Relaxed point defects in LaSrInS3Se (Pnma)

Each is one defect in a periodic cell, named by the atoms that it adds and removes. Nearby atoms may have rearranged, and its site needn't be the most stable one. Unless it was free, the lattice is the bulk crystal's, which may come from another functional.

La in place of one S atom (In12La13S35Se12Sr12, charge -3), loosely relaxed in r2SCAN+rVV10:
84
Lattice="11.6512 0 0 0 12.1248 0 0 0 14.7246" pbc="T T T"
Se 1.564 3.144 0.104
Se 1.595 10.983 0.106
Se 1.738 7.058 0.198
Sr 8.049 0.994 1.274
S 4.914 2.889 1.423
S 4.934 11.28 1.446
S 4.991 7.071 1.451
Sr 7.083 4.959 1.618
In 11.042 7.06 1.628
Sr 7.077 9.183 1.631
In 10.534 3.209 1.682
In 10.531 10.917 1.712
La 2.144 1.003 1.997
La 3.091 5.022 2.3
La 3.093 9.128 2.294
S 8.758 7.075 2.839
S 0.184 5.082 3.007
S 0.201 9.035 3.003
S 11.341 1.008 3.198
La 5.291 1.044 3.552
S 7.826 2.747 3.564
S 7.824 11.379 3.579
S 2.842 2.861 4.183
S 2.832 11.277 4.179
S 5.994 5.162 4.411
S 2.895 7.07 4.438
S 5.998 8.956 4.421
La 8.887 5.057 5.103
La 8.878 9.079 5.117
La 9.054 1.005 5.334
In 5.141 7.057 5.745
Sr 1.325 1.006 5.838
Sr 1.333 5.031 5.783
Sr 1.335 9.108 5.785
S 10.867 3.109 5.935
S 10.813 7.07 5.909
S 10.87 11.03 5.935
In 5.348 11.075 5.941
In 5.35 3.061 5.984
Se 7.559 7.059 7.195
Se 7.76 3.125 7.382
Se 7.75 11.016 7.383
Se 4.226 5.066 7.686
Se 4.217 9.087 7.693
Se 4.094 1.012 8.003
S 0.91 1.017 8.714
S 0.961 5.084 8.662
S 0.957 9.072 8.665
Sr 10.488 3.071 8.828
Sr 10.448 7.077 8.774
Sr 10.486 11.084 8.826
In 6.569 5.061 9.12
In 6.555 9.113 9.115
In 6.512 1.015 9.174
La 2.713 7.079 9.746
La 2.706 3.052 9.76
La 2.707 11.103 9.763
S 8.843 1.015 10.233
S 8.864 5.098 10.267
S 8.854 9.054 10.258
S 5.771 3.079 10.532
S 5.747 7.083 10.477
S 5.771 11.085 10.547
S 0.019 3.091 11.497
S 0.082 7.082 11.451
S 0.034 11.082 11.485
S 3.056 1.016 11.847
S 3.039 5.062 11.855
S 3.038 9.091 11.859
La 8.539 3.059 12.301
La 8.461 7.08 12.344
La 8.528 11.089 12.294
In 0.754 1.026 12.835
In 0.695 5.103 12.936
In 0.687 9.071 12.922
Sr 4.606 3.021 13.3
Sr 4.601 7.076 13.302
Sr 4.598 11.137 13.32
S 6.768 1.018 13.384
S 6.705 5.036 13.442
S 6.702 9.121 13.453
Se 10.057 0.997 13.896
Se 10 5.254 14.176
Se 10.001 8.919 14.16

La in place of one S atom (In12La13S35Se12Sr12, charge +2, atomic moments summing to 0.6 μB), loosely relaxed in r2SCAN+rVV10:
84
Lattice="11.6512 0 0 0 12.1248 0 0 0 14.7246" pbc="T T T"
Se 1.616 3.08 0.188
Se 1.614 7.134 0.234
Se 1.675 11.133 0.18
Sr 7.22 1.163 1.232
S 4.91 7.136 1.387
Sr 7.123 9.066 1.417
S 4.96 2.99 1.463
Sr 7.055 5.127 1.523
S 5.029 11.259 1.494
In 10.965 11.145 1.616
In 10.967 3.125 1.667
In 11.023 7.096 1.709
La 2.883 1.092 2.174
La 3.092 5.084 2.309
La 3.04 9.118 2.294
S 8.773 7.11 2.849
S 8.687 3.091 2.888
S 0.042 1.036 3.036
S 8.495 11.252 2.96
S 0.161 5.078 3.073
S 0.084 9.187 3.06
S 2.942 3.042 4.328
S 6.118 8.793 4.315
S 2.944 11.194 4.328
La 5.775 11.419 4.292
S 6.123 5.115 4.352
S 2.891 7.106 4.382
In 5.613 2.674 4.788
La 9.264 1.148 4.978
La 9.077 5.111 4.998
La 9.064 9.121 4.988
In 5.104 6.926 5.782
Sr 1.418 1.064 5.878
S 10.94 3.12 5.936
Sr 1.42 5.086 5.917
Sr 1.334 9.135 5.884
S 10.9 11.163 5.902
S 10.843 7.106 5.954
Se 7.675 11.413 6.822
Se 7.591 3.178 7.177
Se 7.492 7.27 7.249
In 5.016 10.964 7.31
Se 3.938 8.657 7.648
Se 4.112 1.269 7.658
Se 4.103 5.136 7.72
S 0.83 1.047 8.756
Sr 10.349 3.061 8.806
S 0.822 5.061 8.795
Sr 10.346 7.08 8.828
S 0.781 9.128 8.793
Sr 10.323 11.151 8.764
In 6.582 1.308 8.956
In 6.467 5.001 8.996
In 6.571 8.773 9.312
La 2.641 3.074 9.75
La 2.556 7.047 9.828
La 2.457 11.139 9.829
S 5.556 11.024 9.926
S 8.747 0.999 10.245
S 8.737 5.082 10.28
S 8.829 9.129 10.33
S 5.666 3.079 10.488
S 5.654 6.91 10.568
S 11.444 3.033 11.649
S 11.509 11.145 11.648
S 11.453 7.105 11.683
S 2.951 1.031 11.86
S 2.886 5.04 11.921
S 2.928 9.117 11.882
La 8.477 3.066 12.321
La 8.49 7.063 12.396
La 8.602 11.136 12.415
In 0.654 1.054 12.992
In 0.579 5.06 13.001
In 0.64 9.106 13.037
S 6.673 0.968 13.17
Sr 4.559 3.049 13.276
Sr 4.533 7.079 13.273
S 6.684 9.155 13.257
Sr 4.555 11.123 13.25
S 6.695 5.046 13.383
Se 10.011 1.013 14.501
Se 9.978 5.064 14.486
Se 9.983 9.18 14.523

La in place of one S atom (In12La13S35Se12Sr12, charge +4, atomic moments summing to 0.5 μB), relaxed in r2SCAN+rVV10:
84
Lattice="11.6512 0 0 0 12.1248 0 0 0 14.7246" pbc="T T T"
Se 1.691 3.131 0.201
Se 1.692 11.014 0.201
Se 1.645 7.072 0.281
Sr 7.409 1.012 1.042
S 4.958 7.075 1.442
Sr 7.102 5.044 1.473
Sr 7.103 9.106 1.475
S 5.06 2.776 1.609
In 10.937 3.071 1.642
In 10.938 11.075 1.643
S 5.06 11.375 1.61
In 11.029 7.071 1.739
La 2.74 1.013 2.032
La 3.171 5.032 2.367
La 3.174 9.116 2.371
S 8.583 2.943 2.913
S 8.726 7.074 2.875
S 8.583 11.206 2.912
S 0.048 1.009 3.061
S 0.142 4.998 3.079
S 0.145 9.145 3.078
La 5.553 1.018 4.05
S 5.964 5.066 4.282
S 5.958 9.082 4.281
S 3.087 2.908 4.434
S 3.093 11.245 4.437
S 2.888 7.073 4.455
La 9.281 1.012 4.963
La 9.001 5.035 4.98
La 9 9.112 4.979
In 5.203 7.073 5.577
Sr 1.349 1.011 5.899
Sr 1.292 5.066 5.898
S 10.767 7.074 5.938
Sr 1.294 9.082 5.896
S 10.874 3.072 5.963
S 10.872 11.073 5.964
In 5.015 3.533 6.089
In 5.016 10.616 6.091
Se 7.471 2.86 6.762
Se 7.47 11.293 6.756
Se 7.367 7.081 7.218
Se 4.292 1.011 7.312
Se 4.066 5.219 7.725
Se 4.062 8.928 7.722
S 0.924 1.012 8.768
Sr 10.396 3.032 8.81
S 0.84 5.062 8.79
Sr 10.353 7.074 8.809
S 0.839 9.089 8.789
Sr 10.394 11.115 8.813
In 6.502 1.009 8.941
In 6.429 5.161 9.198
In 6.43 8.98 9.196
La 2.626 3.057 9.777
La 2.626 11.09 9.777
La 2.502 7.077 9.911
S 8.748 1.012 10.137
S 8.74 5.061 10.218
S 8.741 9.084 10.22
S 5.625 3.022 10.291
S 5.625 11.121 10.288
S 5.559 7.073 10.547
S 11.496 3.062 11.631
S 11.497 11.089 11.632
S 11.457 7.074 11.69
S 2.978 1.01 11.862
S 2.918 5.024 11.911
S 2.918 9.122 11.915
La 8.533 3.046 12.288
La 8.533 11.1 12.285
La 8.492 7.074 12.401
In 0.664 1.012 12.875
S 6.702 1.01 13.074
In 0.629 5.071 13.072
In 0.628 9.076 13.072
Sr 4.583 3.025 13.298
S 6.697 5.019 13.323
Sr 4.526 7.073 13.315
S 6.699 9.127 13.324
Sr 4.584 11.121 13.297
Se 10.133 1.014 14.454
Se 9.979 5.018 14.517
Se 9.979 9.135 14.515

La in place of one Se atom (In12La13S36Se11Sr12, charge +1), relaxed in r2SCAN+rVV10:
84
Lattice="11.6512 0 0 0 12.1248 0 0 0 14.7246" pbc="T T T"
Se 1.642 3.045 0.202
Se 1.616 11.11 0.238
Se 1.565 7.079 0.282
Sr 7.14 0.951 1.441
S 4.96 3.074 1.399
Sr 7.158 5.188 1.368
S 4.865 7.062 1.408
S 4.919 11.18 1.45
In 10.91 3.093 1.626
Sr 6.978 9.112 1.653
In 10.944 11.068 1.677
In 11.036 7.155 1.794
La 2.968 0.947 2.227
La 2.931 5.14 2.252
La 3.095 9.123 2.395
S 0.033 1.067 2.939
S 8.603 3.066 2.884
S 8.762 7.117 2.853
S 8.707 11.123 2.937
S 0.09 5.03 3.107
S 0.156 9.15 3.132
In 5.565 3.196 3.835
S 6.202 5.432 4.207
S 2.775 11.163 4.311
S 3.05 3.035 4.446
S 6.109 0.973 4.46
S 2.844 7.054 4.45
S 5.898 9.138 4.475
La 9.053 5.084 5.014
La 8.966 1.062 5.07
La 8.973 9.107 5.057
Sr 1.154 1.012 5.585
In 5.053 7.127 5.816
Sr 1.296 9.149 5.947
S 10.851 3.032 5.97
Sr 1.32 5.047 5.953
S 10.807 7.105 5.983
S 10.792 11.195 6.012
In 4.98 11.044 6.103
La 4.852 2.154 6.999
Se 7.63 3.187 7.024
Se 7.429 6.937 7.219
Se 7.75 10.675 7.274
Se 4.02 5.072 7.601
Se 4.012 8.856 7.742
S 2.279 1.081 8.183
Sr 10.197 3.075 8.798
S 0.724 5.051 8.822
Sr 10.283 7.073 8.846
S 0.836 9.089 8.853
Sr 10.337 11.019 8.882
In 6.508 8.949 9.047
In 6.538 0.583 9.067
In 6.405 5.047 9.069
La 2.588 7.025 9.786
La 2.796 10.969 9.84
La 2.437 3.162 10.024
S 5.324 3.008 10.14
S 8.804 0.964 10.309
S 8.68 5.007 10.308
S 8.765 9.033 10.38
S 5.618 7.028 10.468
S 5.635 10.822 10.589
S 11.496 2.957 11.63
S 11.515 11.142 11.616
S 11.425 7.022 11.684
S 2.898 0.942 11.9
S 2.893 5.12 12.023
S 2.876 9.015 11.97
La 8.553 2.974 12.405
La 8.49 7.038 12.41
La 8.491 11.066 12.404
In 0.562 9.08 12.985
In 0.636 0.95 13.096
Sr 4.595 2.992 13.142
In 0.593 5.042 13.069
S 6.672 0.988 13.297
S 6.677 4.97 13.271
Sr 4.605 7.074 13.277
Sr 4.55 11.047 13.324
S 6.737 9.041 13.485
Se 9.951 0.991 14.473
Se 9.96 4.969 14.486
Se 10.012 9.123 14.495

La in place of one Se atom (In12La13S36Se11Sr12, charge +3, atomic moments summing to 1.2 μB), relaxed in r2SCAN+rVV10:
84
Lattice="11.6512 0 0 0 12.1248 0 0 0 14.7246" pbc="T T T"
Se 1.586 3.06 0.163
Se 1.602 7.072 0.238
Se 1.588 11.079 0.164
S 4.927 7.071 1.331
S 4.914 3.017 1.401
S 4.915 11.128 1.402
Sr 7.062 5.055 1.451
Sr 7.062 9.09 1.453
Sr 6.995 1.01 1.637
In 10.964 3.078 1.712
In 10.963 11.064 1.712
In 11.024 7.07 1.775
La 3.016 1.01 2.201
La 3.091 5.081 2.291
La 3.096 9.063 2.294
S 8.713 7.072 2.833
S 8.693 3.034 2.879
S 8.692 11.11 2.882
S 0.104 1.008 2.957
S 0.132 5.043 3.092
S 0.134 9.098 3.089
S 5.995 5.189 4.229
S 5.99 8.952 4.231
S 2.764 3.041 4.284
S 2.765 11.105 4.285
S 2.838 7.071 4.436
S 6.052 1.008 4.57
La 8.961 1.011 5.031
La 8.991 5.052 4.974
La 8.992 9.092 4.975
In 5.013 3.299 5.441
In 5.013 10.844 5.446
Sr 1.203 1.01 5.651
In 5.057 7.069 5.71
Sr 1.262 5.036 5.906
S 10.761 7.072 5.949
Sr 1.261 9.109 5.905
S 10.797 2.99 6.003
S 10.796 11.155 6.003
Se 7.573 3.197 7.098
Se 7.449 7.075 7.103
Se 7.572 10.952 7.099
La 5.607 1.013 7.645
Se 4.055 5.086 7.613
Se 4.053 9.057 7.613
S 2.68 1.007 8.076
Sr 10.175 3.12 8.819
S 0.732 5.064 8.786
Sr 10.259 7.07 8.828
S 0.732 9.075 8.786
Sr 10.175 11.019 8.818
In 6.497 5.137 8.898
In 6.496 9.012 8.898
La 2.608 7.071 9.683
La 2.453 3.144 9.879
La 2.455 10.994 9.879
S 5.361 2.997 10.074
S 5.36 11.146 10.075
S 8.665 5.022 10.315
S 5.624 7.074 10.348
S 8.666 9.116 10.314
S 8.847 1.007 10.466
In 6.431 1.008 10.902
S 11.556 2.982 11.577
S 11.558 11.157 11.575
S 11.429 7.069 11.653
S 2.923 1.007 11.873
S 2.924 5.131 11.88
S 2.927 9.009 11.881
La 8.48 7.07 12.38
La 8.766 3.118 12.581
La 8.767 11.022 12.578
In 0.651 5.096 13.037
In 0.653 9.04 13.037
In 0.668 1.004 13.115
Sr 4.637 7.07 13.199
S 6.676 1.009 13.333
Sr 4.486 3.096 13.282
S 6.716 4.967 13.271
S 6.716 9.173 13.272
Sr 4.486 11.046 13.283
Se 9.966 1.006 14.513
Se 10.011 5.077 14.499
Se 10.014 9.062 14.498

La in place of one Se atom (In12La13S36Se11Sr12, charge +5), loosely relaxed in r2SCAN+rVV10:
84
Lattice="11.6512 0 0 0 12.1248 0 0 0 14.7246" pbc="T T T"
Se 1.59 3.059 0.176
Se 1.599 7.065 0.236
Se 1.591 11.084 0.174
S 4.918 7.073 1.306
Sr 7.085 5.054 1.405
Sr 7.085 9.089 1.407
S 4.917 3.004 1.459
S 4.917 11.139 1.46
Sr 7.004 1.008 1.625
In 10.95 3.058 1.713
In 10.953 11.085 1.712
In 11.046 7.067 1.774
La 2.983 1.011 2.196
La 3.085 5.094 2.281
La 3.071 9.051 2.265
S 8.734 7.071 2.791
S 8.667 3.013 2.9
S 8.67 11.128 2.897
S 0.104 1.01 2.986
S 0.126 5.017 3.095
S 0.124 9.118 3.09
S 6.057 5.262 4.156
S 6.077 8.875 4.162
S 2.805 11.1 4.333
S 2.83 3.046 4.356
S 2.855 7.078 4.434
S 5.882 0.991 4.856
La 9.029 5.071 4.924
La 9.04 9.074 4.927
La 8.988 1.004 5.042
In 5.057 10.712 5.317
In 5.078 3.431 5.36
Sr 1.202 1.014 5.676
In 5.07 7.074 5.693
Sr 1.259 5.04 5.897
Sr 1.261 9.106 5.896
S 10.774 2.991 6.039
S 10.776 7.07 5.965
S 10.789 11.154 6.032
Se 7.466 3.189 6.995
Se 7.505 10.942 7.019
Se 7.443 7.066 7.11
Se 4.138 4.972 7.489
Se 4.148 9.219 7.473
La 5.611 0.979 7.784
S 2.761 1.004 8.057
Sr 10.132 3.123 8.835
S 0.74 5.048 8.778
Sr 10.261 7.071 8.835
S 0.747 9.088 8.778
Sr 10.14 11.018 8.829
In 6.497 5.168 8.922
In 6.512 8.993 8.91
La 2.547 7.067 9.722
La 2.433 3.124 9.913
La 2.434 11.013 9.919
S 5.371 2.993 10.044
S 5.373 11.141 10.079
S 8.639 5.037 10.306
S 5.511 7.09 10.285
S 8.649 9.101 10.312
S 8.787 1.008 10.448
In 6.382 1.014 10.98
S 11.55 2.969 11.575
S 11.552 11.176 11.575
S 11.461 7.068 11.652
S 2.937 1.01 11.901
S 2.92 5.128 11.877
S 2.919 9.01 11.884
La 8.522 7.07 12.414
La 8.773 3.11 12.588
La 8.77 11.032 12.583
In 0.65 5.081 13.047
In 0.647 9.056 13.044
In 0.667 1.008 13.132
S 6.717 4.964 13.232
Sr 4.645 7.069 13.178
S 6.719 9.175 13.236
Sr 4.465 3.117 13.333
Sr 4.473 11.028 13.329
S 6.667 1.016 13.376
Se 9.964 1.007 14.532
Se 10.012 5.059 14.503
Se 10.014 9.081 14.498

La in place of one Se atom (In12La13S36Se11Sr12, charge -1), loosely relaxed in r2SCAN+rVV10:
84
Lattice="11.6512 0 0 0 12.1248 0 0 0 14.7246" pbc="T T T"
Se 1.64 3.064 0.214
Se 1.633 11.077 0.212
Se 1.62 7.057 0.296
S 4.925 2.974 1.44
S 4.909 7.001 1.409
Sr 7.122 9.049 1.423
Sr 7.074 5 1.481
S 4.941 11.057 1.487
Sr 7.053 0.976 1.567
In 10.917 3.081 1.595
In 10.921 10.997 1.617
In 11.098 6.988 1.8
La 3.043 0.974 2.283
La 3.091 9.053 2.343
La 3.149 4.964 2.445
S 0.065 0.98 2.78
S 8.786 7.01 2.773
S 8.705 3.009 2.897
S 8.696 11.068 2.897
S 0.194 4.957 3.115
S 0.143 9.07 3.1
S 6.156 8.686 4.13
S 5.972 4.96 4.268
S 2.766 11.135 4.367
S 6.084 0.954 4.468
S 2.851 2.846 4.47
S 2.918 7.069 4.52
La 8.973 5.061 5.015
La 9.078 8.995 4.972
La 8.81 0.969 5.066
Sr 0.863 1.019 5.452
In 5.667 10.566 5.544
In 5.219 6.884 5.677
S 10.769 11.071 5.936
S 10.71 3.021 5.964
In 5.345 3.264 6.049
Sr 1.329 4.961 5.951
S 10.861 7.015 5.962
Sr 1.335 9.111 5.964
La 3.951 0.607 6.497
Se 7.477 7.123 7.116
Se 7.822 10.782 7.175
Se 7.793 3.453 7.28
Se 4.046 5.4 7.684
Se 4 9.436 7.828
S 1.562 1.055 8.335
S 0.851 5.1 8.832
Sr 10.319 7.1 8.822
S 0.794 9.113 8.837
Sr 10.4 11.156 8.838
In 6.229 1.055 8.931
Sr 10.415 3.072 8.864
In 6.503 5.143 9.087
In 6.432 9.233 9.098
La 2.64 7.178 9.78
La 2.709 3.201 9.875
La 2.633 11.048 9.979
S 8.661 1.058 10.163
S 8.796 5.101 10.335
S 8.773 9.125 10.291
S 5.663 7.161 10.427
S 5.575 3.2 10.473
S 5.641 11.124 10.62
S 11.551 3.023 11.607
S 11.54 11.198 11.606
S 11.46 7.098 11.695
S 2.932 1.084 11.917
S 2.905 5.157 11.942
S 2.91 9.07 12.008
La 8.479 3.041 12.332
La 8.409 11.176 12.291
La 8.514 7.121 12.384
In 0.612 5.062 13.044
In 0.591 9.133 13.037
In 0.637 1.045 13.087
Sr 4.56 3.103 13.3
S 6.72 5.089 13.345
Sr 4.609 7.092 13.276
S 6.684 9.117 13.333
Sr 4.549 11.153 13.346
S 6.666 1.076 13.385
Se 9.928 1.031 14.367
Se 9.956 9.191 14.436
Se 9.984 5.015 14.47

La in place of one Se atom (In12La13S36Se11Sr12, charge +2, atomic moments summing to 0.6 μB), loosely relaxed in r2SCAN+rVV10:
84
Lattice="11.6512 0 0 0 12.1248 0 0 0 14.7246" pbc="T T T"
Se 1.645 3.049 0.205
Se 1.616 11.107 0.243
Se 1.571 7.078 0.282
Sr 7.142 0.941 1.424
S 4.961 3.065 1.391
Sr 7.161 5.198 1.369
S 4.869 7.065 1.416
S 4.916 11.185 1.446
In 10.91 3.093 1.622
Sr 6.983 9.116 1.64
In 10.94 11.064 1.675
In 11.041 7.157 1.799
La 2.971 0.952 2.238
La 2.934 5.138 2.258
La 3.104 9.129 2.403
S 0.032 1.065 2.935
S 8.585 3.062 2.88
S 8.765 7.127 2.857
S 8.704 11.122 2.934
S 0.086 5.028 3.105
S 0.165 9.156 3.131
In 5.59 3.186 3.804
S 6.203 5.422 4.225
S 2.815 11.172 4.363
S 6.091 0.965 4.496
S 3.066 3.039 4.464
S 2.843 7.058 4.455
S 5.9 9.164 4.479
La 9.048 5.085 5.01
La 8.971 1.062 5.05
La 8.966 9.114 5.062
Sr 1.133 1.014 5.577
In 5.048 7.145 5.807
Sr 1.307 5.053 5.949
Sr 1.287 9.149 5.946
S 10.835 3.039 5.971
S 10.792 7.108 5.984
S 10.781 11.191 6.012
In 4.998 11.045 6.113
La 4.804 2.231 6.935
Se 7.615 3.135 7.06
Se 7.421 6.952 7.208
Se 7.722 10.737 7.302
Se 4.017 5.099 7.621
Se 4.021 8.906 7.739
S 2.309 1.08 8.154
Sr 10.216 3.064 8.806
S 0.724 5.047 8.824
Sr 10.279 7.064 8.856
S 0.823 9.073 8.853
Sr 10.343 11.015 8.883
In 6.425 5.023 9.05
In 6.595 0.588 9.093
In 6.5 8.938 9.059
La 2.583 7.022 9.792
La 2.725 10.972 9.856
S 5.347 2.878 10.04
La 2.413 3.143 10.018
S 8.804 0.963 10.302
S 8.675 4.99 10.314
S 8.753 9.041 10.382
S 5.613 6.999 10.463
S 5.609 10.883 10.526
S 11.498 2.948 11.636
S 11.524 11.143 11.619
S 11.433 7.021 11.692
S 2.888 0.945 11.903
S 2.912 5.1 12.005
S 2.887 9.015 11.966
La 8.574 2.979 12.437
La 8.488 7.038 12.415
La 8.512 11.061 12.43
In 0.572 9.077 13.002
In 0.64 0.951 13.115
Sr 4.596 2.976 13.144
In 0.605 5.038 13.071
S 6.68 0.986 13.282
S 6.676 4.958 13.268
Sr 4.601 7.068 13.283
Sr 4.548 11.056 13.317
S 6.726 9.057 13.461
Se 9.954 0.987 14.48
Se 9.966 4.971 14.49
Se 10.006 9.119 14.496

La in place of one Se atom (In12La13S36Se11Sr12, charge +4, atomic moments summing to 0.6 μB), relaxed in r2SCAN+rVV10:
84
Lattice="11.6512 0 0 0 12.1248 0 0 0 14.7246" pbc="T T T"
Se 1.585 3.053 0.171
Se 1.598 7.069 0.235
Se 1.59 11.078 0.164
S 4.92 7.058 1.317
S 4.912 2.996 1.422
Sr 7.09 9.072 1.407
S 4.923 11.109 1.434
Sr 7.058 5.04 1.453
Sr 6.993 0.995 1.633
In 10.956 3.06 1.723
In 10.953 11.063 1.711
In 11.033 7.06 1.776
La 3.016 1.001 2.212
La 3.084 5.072 2.291
La 3.081 9.043 2.273
S 8.727 7.053 2.82
S 8.675 3.004 2.904
S 8.679 11.108 2.89
S 0.11 0.99 2.967
S 0.123 5.026 3.096
S 0.131 9.102 3.095
S 6 5.152 4.236
S 6.076 8.822 4.156
S 2.748 3.035 4.292
S 2.833 11.082 4.344
S 2.843 7.07 4.43
S 5.941 0.919 4.694
La 9.026 9.07 4.948
La 8.993 5.037 4.972
La 8.962 0.987 5.052
In 5.134 10.715 5.28
In 4.945 3.344 5.506
Sr 1.2 0.996 5.66
In 5.063 7.039 5.702
Sr 1.252 5.029 5.905
Sr 1.265 9.095 5.902
S 10.788 2.972 6.012
S 10.766 7.059 5.952
S 10.793 11.142 6.016
Se 7.511 10.971 7.027
Se 7.555 3.192 7.096
Se 7.448 7.095 7.115
Se 4.157 9.255 7.46
Se 4.057 5.164 7.604
La 5.591 1.053 7.687
S 2.708 1.037 8.072
Sr 10.164 3.129 8.825
S 0.733 5.069 8.792
Sr 10.265 7.077 8.829
S 0.756 9.092 8.781
Sr 10.154 11.021 8.817
In 6.504 5.162 8.906
In 6.507 9.018 8.911
La 2.577 7.082 9.71
La 2.433 3.153 9.907
La 2.446 11.027 9.896
S 5.356 3.009 10.054
S 5.364 11.169 10.058
S 8.658 5.038 10.317
S 5.568 7.102 10.317
S 8.663 9.117 10.307
S 8.83 1.013 10.459
In 6.419 1.025 10.924
S 11.551 2.983 11.581
S 11.555 11.172 11.571
S 11.441 7.076 11.653
S 2.928 1.018 11.884
S 2.919 5.143 11.883
S 2.931 9.03 11.876
La 8.495 7.077 12.393
La 8.766 3.125 12.587
La 8.769 11.035 12.579
In 0.646 5.093 13.046
In 0.656 9.052 13.036
In 0.667 1.011 13.125
Sr 4.639 7.082 13.19
S 6.715 9.185 13.242
S 6.672 1.022 13.346
Sr 4.482 3.111 13.301
S 6.717 4.981 13.266
Sr 4.486 11.056 13.306
Se 9.964 1.009 14.528
Se 10.012 5.074 14.505
Se 10.017 9.071 14.499

La in place of one Sr atom (In12La13S36Se12Sr11, charge +1), relaxed in r2SCAN+rVV10:
84
Lattice="11.6512 0 0 0 12.1248 0 0 0 14.7246" pbc="T T T"
Se 1.658 3.029 0.229
Se 1.653 7.069 0.229
Se 1.656 11.113 0.227
S 4.944 3.038 1.403
S 4.944 7.073 1.402
S 4.944 11.105 1.402
Sr 7.091 1.01 1.483
Sr 7.091 5.05 1.484
Sr 7.093 9.093 1.484
In 11.004 3.031 1.681
In 11.001 7.066 1.687
In 11.003 11.102 1.683
La 3.139 1.009 2.291
La 3.119 5.058 2.321
La 3.119 9.084 2.323
S 8.731 3.027 2.902
S 8.716 7.072 2.896
S 8.73 11.118 2.902
S 0.191 1.006 3.071
S 0.154 5.044 3.063
S 0.156 9.09 3.062
S 5.966 1.009 4.312
S 5.989 5.04 4.312
S 5.989 9.103 4.312
S 2.877 3.007 4.474
S 2.912 7.07 4.458
S 2.875 11.14 4.476
La 8.915 1.008 5.02
La 8.964 5.058 5.008
La 8.96 9.084 5.008
In 5.183 3.035 5.687
In 5.184 7.071 5.672
In 5.182 11.111 5.686
La 1.261 1.011 5.865
Sr 1.284 5.078 5.876
Sr 1.286 9.063 5.876
S 10.824 2.99 5.956
S 10.773 7.072 5.97
S 10.826 11.15 5.955
Se 7.511 3.017 7.138
Se 7.486 7.075 7.136
Se 7.51 11.134 7.138
Se 4.12 1.009 7.547
Se 4.17 5.038 7.568
Se 4.168 9.103 7.57
S 0.864 1.01 8.707
S 0.871 5.05 8.757
S 0.874 9.098 8.759
Sr 10.364 3.037 8.855
Sr 10.374 7.074 8.861
Sr 10.362 11.107 8.854
In 6.49 1.008 9.049
In 6.468 5.06 9.05
In 6.467 9.085 9.05
La 2.693 3.046 9.711
La 2.683 7.071 9.714
La 2.694 11.103 9.714
S 8.757 1.01 10.267
S 8.737 5.052 10.255
S 8.735 9.092 10.255
S 5.641 3.022 10.384
S 5.638 7.073 10.404
S 5.641 11.122 10.386
S 11.486 3.024 11.668
S 11.482 7.077 11.675
S 11.486 11.127 11.664
S 2.911 1.012 11.821
S 2.922 5.049 11.839
S 2.92 9.093 11.837
La 8.53 3.035 12.393
La 8.519 7.073 12.389
La 8.531 11.111 12.391
In 0.644 1.01 13.045
In 0.641 5.053 13.032
In 0.64 9.1 13.031
Sr 4.561 3.027 13.23
Sr 4.557 7.072 13.238
Sr 4.559 11.118 13.229
S 6.711 1.009 13.316
S 6.703 5.047 13.317
S 6.703 9.099 13.316
Se 10.004 1.013 14.536
Se 9.996 5.057 14.507
Se 9.996 9.097 14.505

In in place of one S atom (In13La12S35Se12Sr12, charge +1), loosely relaxed in r2SCAN+rVV10:
84
Lattice="11.6512 0 0 0 12.1248 0 0 0 14.7246" pbc="T T T"
Se 1.587 3.12 0.157
Se 1.63 7.148 0.222
Se 1.634 11.144 0.199
Sr 7.091 1.084 1.397
S 4.9 3.036 1.417
S 4.919 7.147 1.384
Sr 7.061 5.093 1.453
Sr 7.082 9.13 1.487
S 4.95 11.25 1.533
In 10.909 3.122 1.654
In 11.006 7.136 1.678
In 10.925 11.172 1.66
La 2.862 1.123 2.122
La 3.086 5.13 2.3
La 3.081 9.174 2.304
S 8.75 7.079 2.831
S 8.631 3.049 2.916
S 8.619 11.19 2.928
S 0.018 1.095 3.039
S 0.124 5.104 3.025
S 0.122 9.187 3.065
S 6.021 5.049 4.23
S 2.755 3.15 4.341
S 6.217 8.734 4.312
S 2.833 11.331 4.274
S 2.924 7.148 4.442
In 5.115 0.527 4.652
La 9.119 9.104 4.95
La 9.164 1.043 4.985
La 8.979 5.088 4.993
In 5.101 3.19 5.602
In 5.174 6.905 5.718
Sr 1.34 1.116 5.896
S 10.82 3.115 5.95
Sr 1.293 5.139 5.871
Sr 1.375 9.197 5.872
S 10.83 7.125 5.953
In 5.641 10.438 5.997
S 10.896 11.2 5.951
Se 7.476 2.753 6.991
Se 7.5 6.833 7.214
Se 7.842 10.732 7.338
Se 4.172 4.958 7.515
Se 4.179 8.961 7.618
Se 4.104 0.982 7.653
S 0.872 1.033 8.777
Sr 10.354 3.035 8.824
S 0.869 5.065 8.764
Sr 10.366 7.087 8.83
S 0.907 9.094 8.753
Sr 10.45 11.104 8.882
In 6.455 1.052 9.036
In 6.492 5.097 9.082
In 6.546 9.069 9.196
La 2.67 3.031 9.708
La 2.697 11.134 9.719
La 2.631 7.073 9.774
S 8.738 1.002 10.227
S 8.77 5.058 10.274
S 5.669 3.081 10.39
S 5.609 7.072 10.435
S 8.816 9.057 10.369
S 5.665 11.13 10.413
S 11.459 3.029 11.634
S 11.488 7.088 11.67
S 11.476 11.125 11.684
S 2.928 1.019 11.848
S 2.907 5.059 11.853
S 2.918 9.117 11.857
La 8.496 3.037 12.342
La 8.526 7.065 12.43
La 8.504 11.13 12.373
In 0.627 1.032 12.996
In 0.604 5.046 12.993
In 0.631 9.106 13.038
Sr 4.545 3.054 13.233
Sr 4.544 7.089 13.243
S 6.671 1.028 13.288
S 6.677 5.055 13.31
S 6.687 9.111 13.332
Sr 4.551 11.13 13.28
Se 9.968 1.026 14.491
Se 9.958 5.047 14.47
Se 9.977 9.141 14.521
